Relaxed point defects in La2Zr2O7 (Fd-3m)

Each is one defect in a periodic cell, named by the atoms that it adds and removes. Nearby atoms may have rearranged, and its site needn't be the most stable one. Unless it was free, the lattice is the bulk crystal's, which may come from another functional.

O in place of one Zr atom (La16O57Zr15, charge +3, atomic moments summing to 2.5 μB), loosely relaxed in r2SCAN:
88
Lattice="0 10.8138 0 -10.8138 0 0 0 0 10.8138" pbc="T T T"
Zr -0.014 5.398 0.007
La -2.657 8.098 0.039
O -1.365 4.049 0.892
O -6.757 9.463 0.853
O -9.478 1.34 1.345
O -6.306 1.35 1.335
O -1.825 1.345 1.345
O -4.082 3.59 1.275
O -4.059 9.955 1.342
O -9.456 4.516 1.363
O -0.872 6.74 1.357
O -7.225 6.776 1.403
O -4.039 6.755 1.375
O -9.462 8.954 1.36
O -1.348 9.452 1.827
O -6.735 4.09 1.891
Zr -5.44 2.679 2.641
La -2.655 5.32 2.629
La -5.414 8.24 2.575
La -0.033 2.654 2.706
Zr -8.177 5.349 2.653
Zr -0.02 8.089 2.713
La -8.145 10.787 2.668
Zr -2.683 10.808 2.696
O -4.032 1.403 3.56
O -9.42 6.77 3.612
O -6.74 1.826 4.035
O -4.259 3.858 4.049
O -1.482 7.211 4.021
O -3.595 9.435 4.037
O -6.78 9.489 4.03
O -1.355 0.876 4.059
O -8.967 4.054 4.067
O -1.295 4.052 4.066
O -6.634 6.464 4.139
O -9.966 9.457 4.062
O -9.468 1.341 4.5
O -4.385 6.742 4.658
O -5.625 6.158 5.178
Zr -8.111 2.638 5.343
Zr -0.009 0.021 5.401
La -10.781 5.407 5.401
La -8.225 8.24 5.405
La -5.405 10.8 5.402
La -2.61 2.69 5.51
Zr -2.664 8.19 5.465
O -6.096 6.854 6.345
O -1.354 9.458 6.286
O -6.982 4.039 6.559
O -7.224 1.273 6.712
O -1.841 6.762 6.736
O -4.056 1.307 6.755
O -0.858 1.35 6.772
O -9.376 3.545 6.79
O -9.448 6.774 6.774
O -4.038 9.038 6.776
O -9.486 9.936 6.76
O -4.053 4.289 6.954
O -1.268 4.087 7.225
O -6.795 9.356 7.259
La -2.696 0.028 8.137
La -5.494 2.619 8.112
Zr -10.79 2.678 8.139
Zr -2.642 5.455 8.119
La -10.786 8.124 8.141
Zr -8.108 10.778 8.11
La -8.19 5.407 8.226
Zr -5.321 8.168 8.16
O -9.439 1.338 9.01
O -4.036 6.752 8.989
O -6.76 0.857 9.447
O -3.552 4.021 9.37
O -6.771 7.192 9.361
O -1.334 1.812 9.461
O -9.92 4.045 9.482
O -6.763 4.04 9.533
O -1.342 6.288 9.474
O -9.011 9.436 9.462
O -4.521 9.446 9.469
O -1.357 9.449 9.472
O -4.044 1.33 9.922
O -9.471 6.744 9.966
Zr -5.409 0.022 10.801
La -8.127 2.656 10.787
Zr -2.698 2.672 10.793
La -5.394 5.403 10.805
Zr -8.114 8.093 10.81
La -10.808 10.792 10.811

O in place of one Zr atom (La16O57Zr15, charge +1, atomic moments summing to 0.8 μB), loosely relaxed in r2SCAN:
88
Lattice="0 10.8138 0 -10.8138 0 0 0 0 10.8138" pbc="T T T"
Zr -5.419 0.063 0.023
La -5.385 5.38 0.009
La -2.657 8.098 0.044
La -10.806 10.79 0.01
O -6.758 9.465 0.846
O -1.35 4.036 0.897
O -9.466 1.34 1.34
O -4.089 3.577 1.268
O -0.846 6.743 1.339
O -4.052 9.923 1.329
O -1.83 1.333 1.359
O -6.293 1.358 1.366
O -9.451 4.501 1.364
O -7.217 6.775 1.397
O -4.044 6.762 1.373
O -9.456 8.958 1.357
O -1.35 9.433 1.793
O -6.729 4.077 1.891
La -5.425 8.247 2.563
La -8.103 0.054 2.713
La -0.015 2.646 2.722
Zr -8.161 5.33 2.652
La -2.709 5.288 2.665
Zr -0.012 8.087 2.698
Zr -2.701 10.786 2.7
Zr -5.341 2.749 2.777
O -4.098 1.239 3.582
O -9.413 6.778 3.595
O -4.194 3.954 3.93
O -1.35 0.864 4.043
O -1.454 7.198 4.036
O -3.552 9.361 4.018
O -6.786 9.492 4.029
O -6.726 1.891 4.089
O -8.926 4.08 4.086
O -1.264 4.05 4.055
O -6.664 6.468 4.144
O -9.969 9.465 4.056
O -9.448 1.358 4.519
O -4.444 6.862 4.667
O -5.628 6.192 5.181
La -2.744 2.698 5.341
Zr -10.791 0.063 5.394
La -10.799 5.387 5.431
La -8.252 8.245 5.385
La -5.402 10.786 5.406
Zr -8.038 2.751 5.472
Zr -2.635 8.186 5.483
O -1.336 9.453 6.291
O -6.134 6.869 6.356
O -6.884 3.957 6.622
O -7.227 1.242 6.718
O -4.065 1.313 6.748
O -9.547 3.581 6.728
O -0.883 1.324 6.778
O -3.996 4.278 6.812
O -1.829 6.749 6.755
O -9.431 6.763 6.771
O -4.028 9.047 6.786
O -9.483 9.923 6.759
O -1.382 4.043 7.258
O -6.798 9.358 7.257
La -2.686 0.051 8.126
La -5.471 2.703 8.073
Zr -0.014 2.677 8.11
La -8.155 5.286 8.115
Zr -2.684 5.429 8.13
Zr -8.112 10.787 8.112
La -10.77 8.098 8.151
Zr -5.333 8.186 8.176
O -9.456 1.333 8.979
O -4.062 6.747 8.972
O -3.55 4.05 9.442
O -6.779 7.198 9.357
O -6.773 0.863 9.465
O -1.345 1.79 9.469
O -9.926 4.035 9.465
O -6.761 4.05 9.549
O -1.353 6.274 9.465
O -9.019 9.434 9.463
O -1.351 9.443 9.463
O -4.531 9.452 9.477
O -4.037 1.326 9.927
O -9.478 6.743 9.966
La -8.085 2.651 10.797
Zr -2.705 2.678 10.803
Zr -0.01 5.382 10.807
Zr -8.116 8.087 10.801

O in place of one Zr atom (La16O57Zr15, charge +5, atomic moments summing to 0.9 μB), loosely relaxed in r2SCAN:
88
Lattice="0 10.8138 0 -10.8138 0 0 0 0 10.8138" pbc="T T T"
La -10.804 -0.001 0.009
Zr -2.691 2.702 0.02
Zr -10.77 5.407 0.049
La -5.403 5.407 0.001
Zr -8.098 8.099 0.003
Zr -5.397 10.779 0.02
La -2.658 8.156 0.063
O -1.337 4.073 0.883
O -6.747 9.45 0.881
O -6.299 1.334 1.348
O -9.457 1.354 1.353
O -1.806 1.364 1.364
O -9.435 4.514 1.377
O -0.875 6.732 1.379
O -7.207 6.753 1.389
O -4.035 6.765 1.358
O -9.455 8.941 1.36
O -4.044 9.938 1.357
O -4.018 3.602 1.468
O -1.346 9.45 1.824
O -6.722 4.059 1.889
Zr -5.464 2.591 2.641
La -2.572 5.407 2.589
La -5.403 8.243 2.603
La -0.019 2.675 2.678
Zr -8.14 5.349 2.672
Zr -10.813 8.097 2.719
La -8.138 10.765 2.673
Zr -2.688 10.804 2.708
O -4.022 1.384 3.596
O -9.422 6.756 3.602
O -1.348 4.038 4.048
O -1.323 0.856 4.07
O -6.757 1.788 4.054
O -8.921 4.059 4.091
O -6.683 6.542 4.141
O -1.457 7.206 4.05
O -3.55 9.428 4.054
O -9.938 9.451 4.068
O -6.761 9.505 4.056
O -9.462 1.334 4.511
O -4.662 3.953 4.456
O -4.447 6.874 4.685
O -5.657 6.259 5.168
Zr -8.168 2.592 5.345
La -5.388 0.006 5.423
La -2.494 2.49 5.395
La -10.81 5.406 5.408
La -8.217 8.244 5.415
Zr -10.795 10.781 5.418
Zr -2.66 8.189 5.494
O -4.97 4.031 5.782
O -6.281 3.904 6.124
O -1.325 9.44 6.317
O -6.15 6.845 6.385
O -0.829 1.33 6.766
O -7.22 1.386 6.792
O -4.021 1.387 6.794
O -9.343 3.604 6.796
O -1.89 6.718 6.758
O -9.462 6.768 6.781
O -4.019 9.068 6.798
O -9.459 9.939 6.771
O -1.439 4.02 7.203
O -6.763 9.429 7.258
La -2.665 0.027 8.148
Zr -10.794 2.704 8.121
Zr -8.107 10.805 8.127
La -8.233 5.413 8.246
La -10.761 8.16 8.156
Zr -5.326 8.188 8.153
La -5.415 2.493 8.322
Zr -2.552 5.477 8.262
O -4.067 6.708 8.904
O -9.45 1.367 9.003
O -3.603 4.019 9.38
O -6.77 7.207 9.355
O -6.742 0.854 9.488
O -1.342 1.858 9.471
O -6.768 4.04 9.462
O -9.943 4.077 9.474
O -1.313 6.32 9.508
O -4.504 9.434 9.493
O -8.991 9.451 9.47
O -1.344 9.469 9.477
O -9.441 6.734 9.938
O -4.045 1.325 9.986
La -8.136 2.676 10.796

O in place of one Zr atom (La16O57Zr15, charge -1, atomic moments summing to 0.9 μB), loosely relaxed in r2SCAN:
88
Lattice="0 10.8138 0 -10.8138 0 0 0 0 10.8138" pbc="T T T"
La -0.051 0.007 0.008
La -8.112 2.715 0.007
Zr -10.756 5.381 0.041
La -5.441 5.424 0.004
Zr -8.14 8.107 0.001
La -2.742 8.139 0.024
O -1.36 4.029 0.86
O -6.786 9.464 0.91
O -4.114 3.592 1.18
O -9.476 1.34 1.333
O -6.293 1.349 1.35
O -1.904 1.322 1.323
O -7.259 6.722 1.278
O -0.869 6.74 1.343
O -4.067 9.92 1.316
O -9.444 4.507 1.371
O -4.064 6.751 1.383
O -9.476 8.983 1.377
O -1.37 9.433 1.768
O -6.72 4.086 1.916
La -2.681 5.267 2.605
La -8.118 0.008 2.711
La -10.707 2.744 2.74
Zr -5.357 2.723 2.722
La -5.514 8.116 2.652
Zr -0.027 8.082 2.71
Zr -2.726 10.753 2.681
Zr -8.031 5.472 2.789
O -4.115 1.179 3.59
O -9.554 6.718 3.6
O -4.089 3.836 3.838
O -6.836 6.634 3.91
O -1.365 0.852 4.033
O -1.26 4.031 4.033
O -1.451 7.212 4.04
O -3.584 9.279 3.998
O -9.985 9.469 4.039
O -6.719 1.916 4.086
O -8.928 4.082 4.08
O -6.773 9.535 4.055
O -9.446 1.371 4.5
O -4.027 6.456 4.85
La -2.678 2.603 5.267
Zr -10.756 0.042 5.381
La -5.442 0.001 5.421
La -0.032 5.42 5.417
La -8.046 8.04 5.406
Zr -8.033 2.791 5.469
Zr -2.611 8.186 5.484
O -4.79 5.609 5.606
O -1.362 9.504 6.306
O -4.032 4.853 6.458
O -6.839 3.911 6.634
O -7.261 1.279 6.72
O -0.869 1.344 6.739
O -4.066 1.385 6.743
O -9.555 3.603 6.718
O -4.071 8.971 6.738
O -9.513 6.766 6.759
O -1.741 6.807 6.807
O -9.491 9.935 6.777
O -6.577 6.876 6.876
O -1.452 4.041 7.21
O -6.735 9.529 7.272
La -8.048 5.412 8.04
Zr -8.14 0.003 8.107
La -2.747 0.027 8.135
La -5.512 2.652 8.116
Zr -0.028 2.711 8.082
La -10.768 8.141 8.139
Zr -5.471 8.071 8.071
Zr -2.612 5.484 8.184
O -9.477 1.376 8.983
O -4.071 6.738 8.971
O -3.584 4.001 9.282
O -1.369 1.771 9.433
O -6.786 0.914 9.462
O -9.985 4.038 9.469
O -6.77 4.057 9.534
O -1.362 6.297 9.504
O -6.737 7.267 9.526
O -9.028 9.477 9.476
O -4.546 9.458 9.458
O -1.382 9.466 9.465
O -4.065 1.316 9.918
O -9.492 6.779 9.931
Zr -2.726 2.681 10.754
Zr -5.428 10.807 10.803

O in place of one Zr atom (La16O57Zr15, charge -3, atomic moments summing to 0.9 μB), loosely relaxed in r2SCAN:
88
Lattice="0 10.8138 0 -10.8138 0 0 0 0 10.8138" pbc="T T T"
La -0.022 10.79 0.01
O -1.345 4.01 0.9
O -6.807 9.47 0.899
O -9.478 1.336 1.337
O -4.089 3.545 1.266
O -7.267 6.725 1.267
O -0.888 6.736 1.34
O -4.078 9.928 1.34
O -1.833 1.316 1.354
O -6.296 1.365 1.356
O -9.452 4.517 1.356
O -4.068 6.744 1.351
O -9.501 8.975 1.354
O -1.391 9.424 1.774
O -6.721 4.094 1.886
La -2.709 5.26 2.609
La -5.558 8.107 2.601
La -8.116 0.046 2.732
La -10.768 2.701 2.732
Zr -0.048 8.081 2.718
Zr -2.732 10.767 2.718
Zr -5.358 2.755 2.764
Zr -8.061 5.455 2.763
O -4.11 1.244 3.572
O -9.572 6.704 3.574
O -4.171 3.934 3.895
O -6.885 6.643 3.896
O -1.35 0.84 4.034
O -1.288 4.037 4.04
O -9.975 9.464 4.032
O -6.776 9.526 4.039
O -6.742 1.88 4.073
O -8.938 4.073 4.074
O -1.41 7.231 4.07
O -3.576 9.412 4.075
O -4.075 6.76 4.304
O -9.461 1.35 4.506
Zr -10.803 0.012 5.395
La -2.767 2.754 5.402
La -0.018 5.404 5.414
La -8.06 8.048 5.402
La -5.407 10.796 5.41
Zr -8.038 2.775 5.468
Zr -2.719 8.094 5.49
O -4.373 6.429 5.58
O -1.375 9.435 6.282
O -6.872 3.947 6.582
O -7.257 1.287 6.723
O -4.062 1.297 6.747
O -9.529 3.555 6.722
O -9.515 6.751 6.744
O -0.879 1.319 6.773
O -1.768 6.744 6.777
O -4.071 9.041 6.775
O -9.496 9.933 6.775
O -3.925 4.183 6.886
O -6.628 6.889 6.884
O -1.287 4.081 7.242
O -6.733 9.526 7.241
La -5.414 2.765 8.025
La -8.053 5.404 8.028
Zr -0.004 2.691 8.097
Zr -2.764 5.343 8.052
Zr -5.471 8.05 8.052
La -0.009 8.07 8.11
Zr -8.121 10.812 8.095
La -2.744 10.802 8.114
O -4.094 6.72 8.924
O -9.461 1.352 9.006
O -6.795 0.863 9.481
O -1.36 1.784 9.456
O -9.951 4.018 9.481
O -6.763 4.054 9.518
O -3.541 4.086 9.529
O -1.384 6.26 9.483
O -6.728 7.273 9.528
O -4.552 9.435 9.48
O -1.37 9.441 9.464
O -9.028 9.456 9.458
O -4.047 1.316 9.923
O -9.497 6.766 9.923
Zr -5.429 0.002 10.808
La -8.115 2.695 10.811
Zr -2.707 2.66 10.797
Zr -10.812 5.386 10.804
La -5.416 5.396 10.803
Zr -8.154 8.106 10.798
La -2.729 8.081 10.802

O in place of one Zr atom (La16O57Zr15, charge -5, atomic moments summing to 0.9 μB), loosely relaxed in r2SCAN:
88
Lattice="0 10.8138 0 -10.8138 0 0 0 0 10.8138" pbc="T T T"
La -5.413 5.403 0.004
O -1.355 4.023 0.849
O -6.791 9.459 0.85
O -4.123 3.547 1.243
O -7.267 6.692 1.245
O -9.477 1.334 1.329
O -6.29 1.337 1.336
O -1.842 1.348 1.346
O -9.478 4.524 1.338
O -4.07 6.743 1.325
O -0.89 6.758 1.317
O -9.464 8.974 1.347
O -4.058 9.923 1.318
O -1.358 9.456 1.787
O -6.761 4.053 1.89
Zr -5.371 2.736 2.734
La -0.013 2.688 2.69
Zr -8.078 5.444 2.735
Zr -0.047 8.083 2.711
La -8.124 10.799 2.693
Zr -2.731 10.767 2.711
La -2.768 5.391 2.75
La -5.423 8.042 2.75
O -4.125 1.243 3.542
O -9.57 6.69 3.541
O -4.21 3.909 3.909
O -6.903 6.602 3.91
O -1.356 0.851 4.023
O -1.286 4.034 4.04
O -9.962 9.46 4.021
O -6.781 9.524 4.039
O -6.76 1.893 4.055
O -8.924 4.054 4.053
O -3.96 6.853 4.127
O -1.356 7.246 4.079
O -3.57 9.458 4.079
O -9.478 1.337 4.512
La -5.413 0.003 5.402
Zr -8.08 2.735 5.443
La -2.772 2.743 5.388
La -10.808 5.407 5.402
La -8.072 8.038 5.389
Zr -0.04 10.775 5.399
Zr -2.86 7.954 5.466
O -1.392 9.425 6.281
O -6.905 3.908 6.606
O -7.271 1.243 6.687
O -4.069 1.321 6.738
O -9.572 3.545 6.687
O -9.492 6.746 6.742
O -1.561 6.729 6.728
O -4.087 9.254 6.727
O -0.889 1.319 6.755
O -4.03 6.784 6.784
O -9.495 9.925 6.755
O -3.959 4.131 6.851
O -6.683 6.852 6.851
O -1.357 4.081 7.253
O -6.735 9.455 7.253
La -5.417 2.74 8.038
La -8.073 5.394 8.038
Zr -2.86 5.471 7.956
Zr -5.345 7.954 7.955
Zr -0.046 2.712 8.083
La -0.032 8.068 8.067
Zr -8.102 10.767 8.083
La -2.748 10.783 8.069
O -9.466 1.348 8.973
O -4.086 6.729 9.257
O -1.39 6.279 9.423
O -4.537 9.423 9.422
O -6.793 0.853 9.46
O -1.359 1.79 9.453
O -9.961 4.023 9.459
O -6.774 4.038 9.515
O -3.572 4.078 9.455
O -6.737 7.241 9.455
O -9.026 9.455 9.455
O -1.36 9.454 9.451
O -4.056 1.318 9.921
O -9.496 6.758 9.92
La -8.119 2.696 10.795
Zr -2.731 2.712 10.766
Zr -0.038 5.4 10.775
Zr -8.101 8.082 10.766
La -2.745 8.07 10.78
Zr -5.413 10.776 10.774
La -0.022 10.798 10.796

La in place of one O atom (La17O55Zr16, charge +1, atomic moments summing to 1.4 μB), relaxed in r2SCAN:
88
Lattice="0 10.8138 0 -10.8138 0 0 0 0 10.8138" pbc="T T T"
La -2.701 8.203 0.041
O -1.366 4.06 0.829
O -6.701 9.546 0.97
O -3.834 10.132 1.161
O -9.428 1.361 1.342
O -1.658 1.398 1.299
O -4.031 3.788 1.323
O -9.517 4.529 1.333
O -0.905 6.732 1.35
O -7.257 6.749 1.396
O -4.072 6.807 1.352
O -9.394 8.893 1.449
O -6.82 4.002 1.712
O -1.217 9.467 1.764
La -5.459 0.044 2.639
La -10.808 2.779 2.629
La -2.641 5.448 2.649
Zr -2.398 0.04 2.663
Zr -5.338 3.045 2.711
Zr -8.185 5.351 2.684
Zr -0.013 8.002 2.707
La -5.581 7.736 2.835
La -8.538 10.634 2.847
O -3.814 1.571 3.318
O -9.486 6.693 3.619
O -1.214 0.937 4.049
O -6.65 1.837 3.999
O -8.985 3.956 4.011
O -1.337 4.073 4.025
O -1.422 7.229 4.031
O -3.56 9.596 3.969
O -4.395 4.138 4.132
O -6.788 6.098 4.079
O -10.076 9.392 4.124
O -6.887 9.403 4.084
O -9.381 1.232 4.616
O -4.149 6.82 4.567
La -2.715 2.68 5.329
Zr -8.062 2.658 5.392
La -0.045 5.373 5.448
Zr -2.76 8.173 5.374
Zr -5.4 5.411 5.53
La -8.17 8.065 5.49
Zr -10.812 10.805 5.533
La -5.557 10.688 5.727
O -6.738 4.014 6.298
O -1.41 9.487 6.311
O -4.064 1.351 6.692
O -9.447 3.555 6.724
O -1.889 6.789 6.725
O -4.156 8.976 6.724
O -7.228 1.296 6.802
O -0.913 1.369 6.766
O -4.061 4.5 6.803
O -9.52 6.725 6.788
O -6.34 6.751 6.794
O -9.483 9.898 6.836
O -1.33 4.097 7.201
O -6.857 9.383 7.189
La -2.658 0.041 8.076
Zr -0.006 2.734 8.078
La -5.368 2.752 8.096
La -8.125 5.405 8.125
Zr -2.701 5.438 8.098
Zr -5.461 8.12 8.204
La -0.029 8.092 8.156
Zr -8.095 10.769 8.233
O -9.496 1.35 8.962
O -4.106 6.714 8.965
O -1.362 1.873 9.449
O -9.925 4.078 9.434
O -6.756 4.079 9.432
O -1.35 6.326 9.436
O -4.261 9.376 9.396
O -6.83 1.088 9.545
O -3.557 4.055 9.462
O -6.764 7.127 9.501
O -9.094 9.486 9.541
O -1.331 9.497 9.451
O -4.052 1.352 9.724
O -9.452 6.79 9.953
Zr -5.412 10.746 10.439
La -10.811 0.088 10.718
La -8.18 2.773 10.75
La -5.354 5.424 10.727
Zr -2.75 2.688 10.802
Zr -0.017 5.437 10.762
Zr -8.034 8.181 10.802

La in place of one O atom (La17O55Zr16, charge +3), loosely relaxed in r2SCAN:
88
Lattice="0 10.8138 0 -10.8138 0 0 0 0 10.8138" pbc="T T T"
Zr -8.079 8.151 0.029
La -2.731 8.199 0.026
O -1.355 4.079 0.836
O -6.672 9.64 0.906
O -3.873 10.219 1.151
O -9.424 1.356 1.343
O -1.643 1.403 1.301
O -4.024 3.786 1.314
O -9.504 4.519 1.323
O -0.905 6.746 1.335
O -7.263 6.781 1.426
O -4.08 6.817 1.374
O -9.411 8.927 1.441
O -6.801 4.036 1.697
O -1.256 9.459 1.753
Zr -2.402 0.057 2.645
La -10.797 2.773 2.642
La -2.616 5.438 2.63
Zr -5.34 3.033 2.676
Zr -8.196 5.35 2.679
Zr -0.022 8.019 2.699
La -8.518 10.672 2.841
La -5.435 10.74 2.773
La -5.572 7.656 2.895
O -3.874 1.551 3.29
O -9.469 6.725 3.623
O -6.674 1.785 3.871
O -3.568 9.571 3.947
O -8.998 3.974 4.008
O -1.351 4.058 4.027
O -1.407 7.212 4.025
O -1.259 0.95 4.059
O -4.428 4.123 4.102
O -6.782 6.058 4.073
O -10.085 9.407 4.111
O -6.878 9.368 4.141
O -9.412 1.261 4.582
O -4.139 6.798 4.589
La -2.731 2.678 5.316
Zr -8.078 2.67 5.362
La -0.052 5.363 5.435
Zr -2.726 8.151 5.365
Zr -0.023 0.005 5.498
Zr -5.397 5.374 5.518
La -8.244 8.05 5.469
La -5.573 10.617 5.858
O -6.727 3.983 6.285
O -1.407 9.492 6.306
O -7.263 1.274 6.734
O -4.081 1.328 6.7
O -9.433 3.535 6.712
O -1.87 6.789 6.729
O -4.142 8.919 6.714
O -0.906 1.368 6.771
O -4.053 4.505 6.801
O -9.533 6.718 6.799
O -6.364 6.745 6.771
O -9.47 9.896 6.793
O -1.327 4.093 7.187
O -6.784 9.442 7.458
La -2.616 0.073 8.08
La -5.358 2.778 8.092
Zr -0.01 2.751 8.078
La -8.14 5.392 8.121
Zr -2.667 5.418 8.099
Zr -5.397 7.997 8.144
Zr -8.196 0.024 8.168
La -0.052 8.08 8.153
O -9.505 1.381 8.997
O -4.052 6.715 9.014
O -1.356 1.875 9.44
O -9.918 4.099 9.418
O -6.755 4.086 9.429
O -1.326 6.326 9.425
O -4.428 9.416 9.39
O -6.802 1.006 9.484
O -3.546 4.062 9.455
O -6.728 7.226 9.532
O -8.998 9.51 9.543
O -1.351 9.489 9.458
O -4.023 1.391 9.739
O -9.435 6.804 9.974
Zr -5.339 0.025 10.484
La -10.796 0.062 10.743
La -5.358 5.426 10.74
Zr -2.714 2.717 10.804
La -8.176 2.763 10.754
Zr -0.009 5.438 10.766

La in place of one O atom (La17O55Zr16, charge +5), loosely relaxed in r2SCAN:
88
Lattice="0 10.8138 0 -10.8138 0 0 0 0 10.8138" pbc="T T T"
Zr -8.112 8.135 0.014
O -1.364 4.089 0.847
O -6.687 9.757 0.913
O -3.939 10.327 1.135
O -1.626 1.398 1.306
O -4.069 3.686 1.32
O -9.501 4.505 1.304
O -0.901 6.745 1.325
O -9.379 1.346 1.353
O -7.269 6.79 1.425
O -4.069 6.799 1.369
O -9.435 8.937 1.434
O -6.786 3.986 1.704
O -1.302 9.438 1.767
Zr -2.404 0.068 2.633
La -2.585 5.435 2.63
La -10.781 2.761 2.654
Zr -8.188 5.332 2.661
Zr -0.029 8.006 2.701
Zr -5.298 3.131 2.837
La -5.484 10.755 2.756
La -5.557 7.637 2.907
La -8.584 10.652 2.861
O -3.943 1.566 3.172
O -9.444 6.737 3.617
O -6.684 1.786 3.758
O -3.676 9.611 3.911
O -9.01 3.982 4.01
O -1.336 4.048 4.034
O -6.722 5.964 4.023
O -1.416 7.204 4.015
O -1.305 0.938 4.079
O -4.354 4.192 4.141
O -10.108 9.397 4.12
O -6.822 9.38 4.133
O -9.434 1.267 4.573
O -4.152 6.823 4.616
Zr -8.111 2.687 5.378
La -2.665 2.709 5.404
La -0.037 5.384 5.417
La -8.261 8.072 5.449
Zr -2.725 8.141 5.376
Zr -0.03 0.003 5.509
Zr -5.399 5.405 5.559
La -5.558 10.603 5.877
O -6.714 3.972 6.261
O -1.417 9.504 6.316
O -7.269 1.275 6.724
O -4.068 1.327 6.715
O -9.429 3.539 6.718
O -1.877 6.794 6.722
O -4.154 8.895 6.692
O -0.902 1.378 6.77
O -4.056 4.503 6.817
O -9.52 6.734 6.782
O -6.41 6.761 6.756
O -9.447 9.902 6.781
O -1.33 4.086 7.17
O -6.724 9.491 7.555
La -2.583 0.076 8.087
Zr -0.015 2.749 8.08
La -5.358 2.765 8.113
La -8.148 5.406 8.108
Zr -2.668 5.416 8.101
Zr -5.399 7.955 8.114
La -0.04 8.094 8.132
Zr -8.188 0.042 8.186
O -9.502 1.399 9.013
O -4.055 6.698 9.017
O -4.353 9.378 9.323
O -1.365 1.863 9.429
O -9.928 4.105 9.411
O -6.766 4.091 9.418
O -1.329 6.341 9.431
O -6.786 0.994 9.535
O -3.526 4.054 9.461
O -6.716 7.256 9.544
O -9.011 9.507 9.535
O -1.334 9.482 9.467
O -4.07 1.383 9.84
O -9.431 6.798 9.97
Zr -5.296 10.678 10.387
La -8.243 2.809 10.711
La -5.363 5.403 10.746
La -10.784 0.049 10.756
Zr -2.691 2.715 10.804
Zr -0.014 5.436 10.768
La -2.665 8.117 10.81

La in place of one O atom (La17O55Zr16, charge -1), loosely relaxed in r2SCAN:
88
Lattice="0 10.8138 0 -10.8138 0 0 0 0 10.8138" pbc="T T T"
Zr -2.68 2.693 0.01
Zr -8.121 8.134 0.01
La -2.673 8.141 0.041
La -8.179 2.636 0.07
O -1.335 4.09 0.803
O -6.724 9.479 0.802
O -6.088 1.386 1.318
O -9.428 4.725 1.317
O -0.963 6.736 1.345
O -4.052 6.762 1.33
O -4.078 9.851 1.346
O -2.026 1.312 1.39
O -4.018 3.644 1.359
O -7.17 6.795 1.358
O -9.501 8.789 1.39
O -6.728 4.086 1.84
O -1.39 9.424 1.975
La -10.389 0.429 2.275
La -7.719 0.113 2.592
La -10.699 3.092 2.59
Zr -5.362 2.776 2.714
La -2.748 5.412 2.721
Zr -8.038 5.452 2.713
Zr -0.037 7.973 2.739
La -5.402 8.066 2.72
Zr -2.841 10.776 2.739
O -4.078 1.357 3.663
O -9.457 6.735 3.662
O -6.723 1.905 4.04
O -8.909 4.091 4.039
O -1.39 0.726 4.093
O -4.482 4.079 4.069
O -1.384 4.122 4.09
O -6.735 6.332 4.069
O -1.39 7.149 4.092
O -10.088 9.424 4.093
O -6.692 9.429 4.092
O -3.665 9.424 4.093
O -4.068 6.745 4.537
O -9.5 1.313 4.727
Zr -8.12 2.693 5.384
La -2.674 2.661 5.377
Zr -5.421 5.393 5.438
La -8.153 8.14 5.377
Zr -2.727 8.087 5.429
La -0.018 5.413 5.451
La -5.401 10.796 5.45
Zr -0.036 10.778 5.544
O -6.762 4.052 6.316
O -1.39 9.423 6.366
O -7.17 1.344 6.721
O -9.47 3.644 6.721
O -4.052 1.37 6.756
O -0.962 1.356 6.782
O -4.071 4.53 6.773
O -6.283 6.744 6.773
O -1.84 6.746 6.77
O -9.444 6.761 6.756
O -4.068 8.974 6.771
O -9.457 9.851 6.782
O -1.365 4.078 7.181
O -6.735 9.449 7.181
La -5.414 2.712 8.118
Zr -0.01 2.776 8.064
La -8.102 5.4 8.118
Zr -2.734 5.392 8.123
Zr -5.421 8.08 8.123
La -0.019 8.066 8.103
Zr -8.038 10.804 8.065
La -2.748 10.795 8.104
O -9.428 1.386 8.788
O -4.071 6.743 8.981
O -6.727 0.865 9.431
O -1.335 1.906 9.427
O -9.95 4.087 9.43
O -1.365 6.331 9.437
O -4.482 9.448 9.438
O -1.383 9.431 9.396
O -8.908 9.479 9.427
O -6.772 4.042 9.479
O -3.609 4.052 9.466
O -6.762 7.206 9.465
O -4.018 1.344 9.871
O -9.47 6.796 9.871
La -10.699 0.115 10.422
Zr -0.01 5.451 10.742
Zr -5.363 10.804 10.742
La -5.413 5.4 10.805
